Relaxed structures from a DFT study of CCCC adsorbed on Mo(110)

They can include metastable forms and reference structures, such as a clean host or a free molecule. Learned potentials proposed many of the starting structures, and made any amorphous part.

A slab (C4Mo64), relaxed in rev-vdW-DF2 with the first 32 atoms held:
68
Lattice="10.9074 0 0 -3.6358 10.2836 0 0 0 22.5" pbc="T T F"
Mo 0 0 6
Mo 2.727 0 6
Mo 5.454 0 6
Mo 8.181 0 6
Mo -0.909 2.571 6
Mo 1.818 2.571 6
Mo 4.545 2.571 6
Mo 7.272 2.571 6
Mo -1.818 5.142 6
Mo 0.909 5.142 6
Mo 3.636 5.142 6
Mo 6.363 5.142 6
Mo -2.727 7.713 6
Mo 0 7.713 6
Mo 2.727 7.713 6
Mo 5.454 7.713 6
Mo 0.909 1.285 8.226
Mo 3.636 1.285 8.226
Mo 6.363 1.285 8.226
Mo 9.089 1.285 8.226
Mo 0 3.856 8.226
Mo 2.727 3.856 8.226
Mo 5.454 3.856 8.226
Mo 8.181 3.856 8.226
Mo -0.909 6.427 8.226
Mo 1.818 6.427 8.226
Mo 4.545 6.427 8.226
Mo 7.272 6.427 8.226
Mo -1.818 8.998 8.226
Mo 0.909 8.998 8.226
Mo 3.636 8.998 8.226
Mo 6.363 8.998 8.226
Mo 3.631 5.14 10.448
Mo 6.351 5.111 10.433
Mo 0.011 7.744 10.433
Mo 2.732 7.715 10.448
Mo 2.741 0.012 10.452
Mo 5.462 0.007 10.463
Mo 8.182 0.002 10.46
Mo 1.816 2.569 10.46
Mo 4.537 2.563 10.463
Mo 7.257 2.559 10.452
Mo 9.988 2.574 10.479
Mo 0.911 5.144 10.467
Mo 9.082 5.141 10.494
Mo -2.719 7.714 10.494
Mo 5.451 7.71 10.467
Mo -3.625 10.281 10.479
Mo 0.9 1.274 12.612
Mo 3.612 1.259 12.589
Mo 6.386 1.312 12.589
Mo 9.099 1.298 12.612
Mo 2.732 3.853 12.609
Mo 5.43 3.856 12.579
Mo 1.843 6.425 12.596
Mo 4.52 6.429 12.596
Mo 7.136 6.399 12.643
Mo -0.773 6.456 12.643
Mo 0.932 8.999 12.579
Mo 3.63 9.002 12.609
Mo 0.073 3.804 12.714
Mo 8.182 3.853 12.677
Mo -1.819 9.002 12.678
Mo 6.29 9.051 12.714
C -1.242 4.765 13.966
C 7.604 8.09 13.966
C 8.694 5.725 14.2
C -2.332 7.131 14.2

A slab (C4Mo64), relaxed in rev-vdW-DF2 with the first 32 atoms held:
68
Lattice="10.9074 0 0 -3.6358 10.2836 0 0 0 22.5" pbc="T T F"
Mo 0 0 6
Mo 2.727 0 6
Mo 5.454 0 6
Mo 8.181 0 6
Mo -0.909 2.571 6
Mo 1.818 2.571 6
Mo 4.545 2.571 6
Mo 7.272 2.571 6
Mo -1.818 5.142 6
Mo 0.909 5.142 6
Mo 3.636 5.142 6
Mo 6.363 5.142 6
Mo -2.727 7.713 6
Mo 0 7.713 6
Mo 2.727 7.713 6
Mo 5.454 7.713 6
Mo 0.909 1.285 8.226
Mo 3.636 1.285 8.226
Mo 6.363 1.285 8.226
Mo 9.089 1.285 8.226
Mo 0 3.856 8.226
Mo 2.727 3.856 8.226
Mo 5.454 3.856 8.226
Mo 8.181 3.856 8.226
Mo -0.909 6.427 8.226
Mo 1.818 6.427 8.226
Mo 4.545 6.427 8.226
Mo 7.272 6.427 8.226
Mo -1.818 8.998 8.226
Mo 0.909 8.998 8.226
Mo 3.636 8.998 8.226
Mo 6.363 8.998 8.226
Mo -2.722 7.742 10.421
Mo -0.935 10.269 10.421
Mo 8.182 0 10.457
Mo 10.898 0.006 10.451
Mo -0.909 2.57 10.457
Mo 1.821 2.563 10.466
Mo 4.541 2.562 10.462
Mo 7.265 2.576 10.513
Mo 0.913 5.138 10.456
Mo 3.637 5.141 10.47
Mo 6.371 5.148 10.463
Mo -1.823 5.164 10.474
Mo 0.007 7.707 10.477
Mo 2.732 7.71 10.456
Mo 5.462 7.713 10.465
Mo 1.795 10.281 10.474
Mo 9.152 1.241 12.63
Mo 0.919 1.291 12.605
Mo -0.004 3.849 12.61
Mo 2.678 3.905 12.623
Mo -0.905 6.431 12.581
Mo 1.831 6.418 12.624
Mo 4.481 6.458 12.622
Mo -1.833 9.008 12.572
Mo 0.908 8.994 12.581
Mo 3.641 9.005 12.609
Mo 6.361 8.987 12.605
Mo 6.457 1.22 12.671
Mo 3.613 1.299 12.674
Mo 8.274 3.789 12.671
Mo 5.375 3.913 12.685
Mo 7.251 6.444 12.674
C 4.831 2.081 14.074
C 6.923 5.035 14.075
C 6.022 2.618 14.409
C 6.81 3.733 14.41
